Relaxed crystal structures

Rb2CuTaTe2Se2 (Fdd2), relaxed in r2SCAN+rVV10:
{"group": "Fdd2", "cell": {"a": 14.238, "b": 25.698, "c": 5.85}, "sites": [["Ta", "8a", 0, 0, 0], ["Cu", "8a", 0, 0, 0.4932], ["Rb", "16b", 0.0085, 0.3169, -0.0208], ["Se", "16b", 0.1034, 0.0495, 0.2383], ["Te", "16b", 0.9015, 0.0633, 0.7408]]}

K2AgTaTe2Se2 (Fdd2), relaxed in r2SCAN+rVV10:
{"group": "Fdd2", "cell": {"a": 13.278, "b": 26.78, "c": 6.083}, "sites": [["Ta", "8a", 0, 0, 0], ["Ag", "8a", 0, 0, 0.5006], ["K", "16b", 0.0194, 0.3182, -0.0468], ["Se", "16b", 0.1343, 0.035, 0.2136], ["Te", "16b", 0.9259, 0.0747, 0.769]]}

Rb2CuTaTe2Se2 (C2/c), relaxed in r2SCAN+rVV10:
{"group": "C2/c", "cell": {"a": 5.888, "b": 14.24, "c": 15.487, "beta": 124.28}, "sites": [["Ta", "4e", 0, 0.1389, 0.25], ["Cu", "4e", 0.5, 0.1399, 0.25], ["Rb", "8f", 0.9451, 0.3687, 0.392], ["Se", "8f", 0.4004, 0.2352, 0.3566], ["Te", "8f", 0.9228, 0.0322, 0.3686]]}

Rb2CuVTe2Se2 (C2/c), relaxed in r2SCAN+rVV10:
{"group": "C2/c", "cell": {"a": 5.785, "b": 14.07, "c": 14.926, "beta": 123.04}, "sites": [["V", "4e", 0, 0.141, 0.25], ["Cu", "4e", 0.5, 0.1404, 0.25], ["Rb", "8f", 0.9384, 0.3682, 0.3924], ["Se", "8f", 0.3822, 0.2337, 0.3547], ["Te", "8f", 0.9252, 0.0357, 0.3677]]}

Rb2CuVTe2Se2 (C2/c), relaxed in PBEsol:
{"group": "C2/c", "cell": {"a": 5.726, "b": 14.034, "c": 14.802, "beta": 122.4}, "sites": [["V", "4e", 0, 0.14, 0.25], ["Cu", "4e", 0.5, 0.1395, 0.25], ["Rb", "8f", 0.9377, 0.3677, 0.3932], ["Se", "8f", 0.381, 0.2333, 0.3543], ["Te", "8f", 0.9218, 0.0348, 0.3682]]}

Rb2CuVTe2Se2 (Fdd2), relaxed in r2SCAN+rVV10:
{"group": "Fdd2", "cell": {"a": 13.936, "b": 25.419, "c": 5.764}, "sites": [["V", "8a", 0, 0, 0], ["Cu", "8a", 0, 0, 0.4884], ["Rb", "16b", 0.01, 0.3167, -0.0232], ["Se", "16b", 0.102, 0.0479, 0.2258], ["Te", "16b", 0.9056, 0.063, 0.75]]}

Rb2BeSiTe2Se2 (C2/c), relaxed in r2SCAN+rVV10:
{"group": "C2/c", "cell": {"a": 6, "b": 13.86, "c": 15.256, "beta": 125.75}, "sites": [["Si", "4e", 0, 0.131, 0.25], ["Be", "4e", 0.5, 0.1344, 0.25], ["Rb", "8f", 0.9383, 0.3642, 0.3869], ["Se", "8f", 0.394, 0.2194, 0.3481], ["Te", "8f", 0.9274, 0.0357, 0.3697]]}

Rb2BeGeTe2Se2 (C2/c), relaxed in r2SCAN+rVV10:
{"group": "C2/c", "cell": {"a": 6.126, "b": 13.914, "c": 15.351, "beta": 126.94}, "sites": [["Ge", "4e", 0, 0.126, 0.25], ["Be", "4e", 0.5, 0.1321, 0.25], ["Rb", "8f", 0.9357, 0.362, 0.3857], ["Se", "8f", 0.4077, 0.217, 0.3507], ["Te", "8f", 0.9281, 0.0312, 0.3733]]}

Rb2BeSiTe2Se2 (Fdd2), relaxed in r2SCAN+rVV10:
{"group": "Fdd2", "cell": {"a": 13.6, "b": 25.581, "c": 6.004}, "sites": [["Si", "8a", 0, 0, 0], ["Be", "8a", 0, 0, 0.4685], ["Rb", "16b", 0.0102, 0.3158, -0.0261], ["Se", "16b", 0.0993, 0.0443, 0.2364], ["Te", "16b", 0.9134, 0.0599, 0.7351]]}

Rb2BeSiTe2Se2 (C2/c), relaxed in PBEsol:
{"group": "C2/c", "cell": {"a": 5.983, "b": 13.958, "c": 15.112, "beta": 125.73}, "sites": [["Si", "4e", 0, 0.1303, 0.25], ["Be", "4e", 0.5, 0.1331, 0.25], ["Rb", "8f", 0.9348, 0.3644, 0.386], ["Se", "8f", 0.3953, 0.2184, 0.3483], ["Te", "8f", 0.9264, 0.0355, 0.3709]]}

Rb2BeSiTe2Se2 (C2/c), relaxed in r2SCAN+rVV10:
{"group": "C2/c", "cell": {"a": 11.088, "b": 11.007, "c": 16.423, "beta": 100.27}, "sites": [["Rb", "8f", 0.4743, 0.1735, 0.1176], ["Rb", "8f", 0.2214, 0.0592, 0.6134], ["Be", "8f", 0.0989, 0.315, 0.1819], ["Si", "8f", 0.1433, 0.0723, 0.3325], ["Se", "4e", 0, 0.9464, 0.25], ["Se", "4e", 0, 0.4355, 0.25], ["Se", "8f", 0.2425, 0.1905, 0.2526], ["Te", "8f", 0.2166, 0.4219, 0.085], ["Te", "8f", 0.0363, 0.1918, 0.4265]]}

Rb2BeSiTe2Se2 (Cc), relaxed in r2SCAN+rVV10:
{"group": "Cc", "cell": {"a": 11.175, "b": 10.951, "c": 16.359, "beta": 99.82}, "sites": [["Rb", "4a", 0.4743, 0.1675, 0.1176], ["Rb", "4a", 0.5124, 0.1632, 0.3932], ["Rb", "4a", 0.2147, 0.065, 0.6173], ["Rb", "4a", 0.7624, 0.0636, 0.8962], ["Be", "4a", 0.0902, 0.3115, 0.1892], ["Be", "4a", 0.9028, 0.3064, 0.3289], ["Si", "4a", 0.1392, 0.0776, 0.3454], ["Si", "4a", 0.8417, 0.0714, 0.1742], ["Te", "4a", -0.0078, 0.9298, 0.2608], ["Se", "4a", -0.0091, 0.4323, 0.257], ["Se", "4a", 0.235, 0.1897, 0.2599], ["Se", "4a", 0.7505, 0.1897, 0.259], ["Te", "4a", 0.2037, 0.421, 0.0901], ["Te", "4a", 0.7799, 0.4241, 0.4271], ["Se", "4a", 0.0341, 0.1918, 0.4256], ["Te", "4a", 0.9542, 0.1879, 0.0809]]}
